Relaxed crystal structures

Cs2CdBr2Cl2 (I4/mmm), relaxed in r2SCAN+rVV10:
{"group": "I4/mmm", "cell": {"a": 5.288, "c": 17.423}, "sites": [["Cs", "4e", 0, 0, 0.3632], ["Cd", "2a", 0, 0, 0], ["Br", "4e", 0, 0, 0.1569], ["Cl", "4c", 0, 0.5, 0]]}

Cs2CdCl4 (I4/mmm), relaxed in r2SCAN+rVV10:
{"group": "I4/mmm", "cell": {"a": 5.233, "c": 16.845}, "sites": [["Cs", "4e", 0, 0, 0.358], ["Cd", "2a", 0, 0, 0], ["Cl", "4e", 0, 0, 0.1545], ["Cl", "4c", 0, 0.5, 0]]}

Cs2CaCl4 (I4/mmm), relaxed in r2SCAN+rVV10:
{"group": "I4/mmm", "cell": {"a": 5.329, "c": 17.15}, "sites": [["Cs", "4e", 0, 0, 0.3568], ["Ca", "2a", 0, 0, 0], ["Cl", "4e", 0, 0, 0.1584], ["Cl", "4c", 0, 0.5, 0]]}

Cs2SrCl4 (I4/mmm), relaxed in r2SCAN+rVV10:
{"group": "I4/mmm", "cell": {"a": 5.576, "c": 17.293}, "sites": [["Cs", "4e", 0, 0, 0.3587], ["Sr", "2a", 0, 0, 0], ["Cl", "4e", 0, 0, 0.1646], ["Cl", "4c", 0, 0.5, 0]]}

Cs2SrBr2Cl2 (I4/mmm), relaxed in r2SCAN+rVV10:
{"group": "I4/mmm", "cell": {"a": 5.581, "c": 18.066}, "sites": [["Cs", "4e", 0, 0, 0.362], ["Sr", "2a", 0, 0, 0], ["Br", "4e", 0, 0, 0.1664], ["Cl", "4c", 0, 0.5, 0]]}

Cs2CaBr4 (I4/mmm), relaxed in r2SCAN+rVV10:
{"group": "I4/mmm", "cell": {"a": 5.612, "c": 17.909}, "sites": [["Cs", "4e", 0, 0, 0.3583], ["Ca", "2a", 0, 0, 0], ["Br", "4e", 0, 0, 0.1604], ["Br", "4c", 0, 0.5, 0]]}

Cs2PbI2Cl2 (I4/mmm), relaxed in r2SCAN+rVV10:
{"group": "I4/mmm", "cell": {"a": 5.639, "c": 18.869}, "sites": [["Cs", "4e", 0, 0, 0.3712], ["Pb", "2a", 0, 0, 0], ["I", "4e", 0, 0, 0.1695], ["Cl", "4c", 0, 0.5, 0]]}

Cs2SrBr2Cl2 (I212121), relaxed in r2SCAN+rVV10:
{"group": "I2_12_12_1", "cell": {"a": 9.345, "b": 10.046, "c": 10.966}, "sites": [["Cs", "4a", 0.3693, 0, 0.25], ["Cs", "4b", 0.25, 0.3366, 0], ["Sr", "4c", 0, 0.25, 0.4427], ["Cl", "8d", 0.0684, 0.0266, 0.0657], ["Br", "8d", 0.2978, 0.3252, 0.3353]]}

Cs2SrBr2Cl2 (I212121), relaxed in r2SCAN+rVV10:
{"group": "I2_12_12_1", "cell": {"a": 9.38, "b": 10.063, "c": 10.715}, "sites": [["Cs", "4a", 0.3984, 0, 0.25], ["Cs", "4b", 0.25, 0.3453, 0], ["Sr", "4c", 0, 0.25, 0.4336], ["Br", "8d", 0.073, 0.0402, 0.0815], ["Cl", "8d", 0.3014, 0.3106, 0.3449]]}

Rb2SrBr2Cl2 (I212121), no spin, relaxed in r2SCAN+rVV10:
{"group": "I2_12_12_1", "cell": {"a": 9.388, "b": 9.463, "c": 9.874}, "sites": [["Rb", "4a", 0.3991, 0, 0.25], ["Rb", "4b", 0.25, 0.3683, 0], ["Sr", "4c", 0, 0.25, 0.3792], ["Br", "8d", 0.0733, 0.0644, 0.0849], ["Cl", "8d", 0.308, 0.3152, 0.3366]]}

Cs2CaBr4 (I4/mmm), no spin, relaxed in r2SCAN+rVV10:
{"group": "I4/mmm", "cell": {"a": 5.612, "c": 17.906}, "sites": [["Cs", "4e", 0, 0, 0.3584], ["Ca", "2a", 0, 0, 0], ["Br", "4c", 0, 0.5, 0], ["Br", "4e", 0, 0, 0.1604]]}

Cs2CaBr4 (Pbam), relaxed in r2SCAN+rVV10:
{"group": "Pbam", "cell": {"a": 8.945, "b": 13.666, "c": 4.55}, "sites": [["Cs", "4h", 0.0717, 0.3295, 0.5], ["Ca", "2a", 0, 0, 0], ["Br", "4h", 0.1978, 0.058, 0.5], ["Br", "4g", 0.3674, 0.3117, 0]]}

Cs2CaBr4 (P4/mmm), relaxed in r2SCAN+rVV10:
{"group": "P4/mmm", "cell": {"a": 5.582, "c": 18.312}, "sites": [["Cs", "1c", 0.5, 0.5, 0], ["Cs", "2h", 0.5, 0.5, 0.2968], ["Cs", "1b", 0, 0, 0.5], ["Ca", "2g", 0, 0, 0.1565], ["Br", "1a", 0, 0, 0], ["Br", "4i", 0, 0.5, 0.1525], ["Br", "2g", 0, 0, 0.3116], ["Br", "1d", 0.5, 0.5, 0.5]]}
